Relaxed surfaces of GaNi (Pm-3m)

Miller indices refer to the conventional cell with roughly a = 2.9 Å. A slab's termination, or an adsorbate's site, needn't be the most stable one. Unless it was free, the lattice is the bulk crystal's, which may come from another functional.

A (110) slab (8 Ga and 8 Ni atoms), relaxed in r2SCAN:
16
Lattice="2.8779 0 0 0 4.0699 0 0 0 28.2247" pbc="T T F"
Ga 0 2.035 6.845
Ni 1.439 0 7.089
Ga 0 0 9.006
Ni 1.439 2.035 9.066
Ni 1.439 0 11.043
Ga 0 2.035 11.067
Ga 0 0 13.093
Ni 1.439 2.035 13.094
Ni 1.439 0 15.131
Ga 0 2.035 15.132
Ga 0 0 17.158
Ni 1.439 2.035 17.182
Ni 1.439 0 19.159
Ga 0 2.035 19.218
Ni 1.439 2.035 21.136
Ga 0 0 21.38

A (211) slab (26 Ga and 26 Ni atoms), relaxed in r2SCAN:
52
Lattice="4.9846 0 0 0 8.1398 0 0 0 29.2535" pbc="T T F"
Ga 3.404 8.139 7.112
Ni 0.853 8.137 7.395
Ga 1.829 2.083 7.988
Ga 1.799 6.056 8.026
Ni 4.309 1.951 8.295
Ni 4.272 6.197 8.334
Ga 0.182 4.079 9.027
Ni 2.715 4.065 9.183
Ni 2.509 8.132 9.546
Ga 0.029 0.005 9.565
Ni 0.983 2.129 10.448
Ga 3.433 2.058 10.502
Ni 0.903 6.042 10.531
Ga 3.373 6.067 10.547
Ga 1.83 4.081 11.608
Ni 4.356 4.055 11.575
Ga 1.569 0.004 11.764
Ni 4.01 8.112 11.837
Ga 0.049 2.033 12.811
Ni 2.543 2.05 12.811
Ni 2.424 6.12 12.914
Ga 4.943 6.081 12.891
Ni 0.934 4.053 13.945
Ga 3.408 4.083 13.985
Ga 3.246 0.001 14.12
Ni 0.727 8.122 14.078
Ga 1.739 2.034 15.134
Ni 4.258 2.053 15.176
Ga 1.576 6.092 15.269
Ni 4.05 6.122 15.308
Ni 2.561 4.055 16.34
Ga 4.936 0.002 16.443
Ga 0.042 4.094 16.362
Ni 2.441 8.125 16.442
Ni 0.975 2.062 17.416
Ga 3.415 2.031 17.489
Ga 3.155 6.094 17.646
Ni 0.629 6.119 17.678
Ga 1.612 4.108 18.706
Ni 4.081 4.133 18.723
Ni 4.002 8.046 18.805
Ga 1.552 8.117 18.752
Ni 2.475 2.043 19.707
Ga 4.956 2.03 19.688
Ni 2.269 6.109 20.07
Ga 4.803 6.096 20.227
Ni 0.712 3.977 20.919
Ni 0.676 0.084 20.959
Ga 3.185 4.119 21.227
Ga 3.156 8.092 21.266
Ni 4.131 2.038 21.858
Ga 1.581 2.036 22.142

A (221) slab (30 Ga and 30 Ni atoms), relaxed in r2SCAN:
60
Lattice="6.4351 0 0 -2.574 7.7221 0 0 0 28.3693" pbc="T T F"
Ni 0.845 0.233 7.351
Ga 1.329 2.544 7.445
Ga 0.047 6.402 7.45
Ni 3.21 1.035 8.109
Ni 1.941 4.876 8.094
Ga 2.572 7.244 8.135
Ga 3.876 3.394 8.227
Ni 5.715 1.828 8.846
Ni 4.445 5.759 8.864
Ga -0.056 4.227 9.164
Ga 1.308 0.4 9.553
Ni 1.916 2.807 9.931
Ni 0.687 6.562 9.918
Ga 3.85 1.253 10.362
Ga 2.608 5.127 10.379
Ni 4.556 3.629 10.683
Ni 3.174 7.469 10.857
Ga -0.014 2.13 11.249
Ga -1.287 5.98 11.279
Ni 0.649 4.485 11.742
Ni 1.934 0.664 11.875
Ga 2.618 3.029 12.254
Ga 1.266 6.848 12.304
Ni 4.525 1.499 12.718
Ni 3.226 5.403 12.805
Ga 6.427 0.007 13.245
Ga 5.143 3.864 13.161
Ni 0.644 2.385 13.648
Ni -0.67 6.203 13.724
Ga 2.574 0.858 14.185
Ga 1.287 4.719 14.185
Ni 3.244 3.235 14.646
Ni 1.93 7.053 14.721
Ga 5.156 1.709 15.124
Ga 3.866 5.574 15.209
Ni -0.652 4.035 15.564
Ni 0.623 0.217 15.652
Ga 1.308 2.591 16.065
Ga -0.044 6.41 16.115
Ni 3.214 1.052 16.494
Ni 1.925 4.954 16.627
Ga 3.861 3.458 17.09
Ga 2.588 7.308 17.12
Ni -0.6 1.969 17.513
Ni 4.453 5.809 17.686
Ga 1.298 0.464 18.007
Ga -0.034 4.311 17.99
Ni 0.658 6.631 18.439
Ni 1.887 2.876 18.452
Ga 3.84 1.316 18.817
Ga 2.631 5.211 19.205
Ni 4.564 3.679 19.505
Ni 3.294 7.611 19.523
Ga -1.302 6.044 20.143
Ga 0.002 2.195 20.234
Ni 1.938 0.681 20.261
Ni 0.633 4.562 20.275
Ga 2.528 3.036 20.919
Ga 1.245 6.894 20.925
Ni 4.303 1.483 21.018

A (111) slab (18 Ga and 18 Ni atoms), relaxed in r2SCAN:
36
Lattice="4.0699 0 0 0 7.0493 0 0 0 28.9338" pbc="T T F"
Ni 0 0.015 7.379
Ga 0 2.359 7.727
Ga 2.035 5.851 7.67
Ni 0 4.722 8.611
Ni 2.035 1.149 8.661
Ga 2.035 3.542 9.281
Ga 0 7.04 9.644
Ni 0 2.424 10.22
Ni 2.035 5.806 10.339
Ga 2.035 1.174 11.11
Ga 0 4.682 11.141
Ni 2.035 3.514 11.941
Ni 0 6.998 12.072
Ga 0 2.349 12.737
Ga 2.035 5.846 12.821
Ni 2.035 1.197 13.601
Ni 0 4.678 13.711
Ga 0 0 14.467
Ga 2.035 3.525 14.467
Ni 0 2.372 15.222
Ni 2.035 5.853 15.333
Ga 2.035 1.203 16.113
Ga 0 4.7 16.197
Ni 0 0.051 16.862
Ni 2.035 3.535 16.993
Ga 0 2.367 17.793
Ga 2.035 5.875 17.824
Ni 2.035 1.244 18.595
Ni 0 4.625 18.714
Ga 0 0.009 19.29
Ga 2.035 3.508 19.653
Ni 0 2.328 20.323
Ni 2.035 5.9 20.273
Ga 0 4.69 21.206
Ga 2.035 1.198 21.263
Ni 0 7.034 21.555
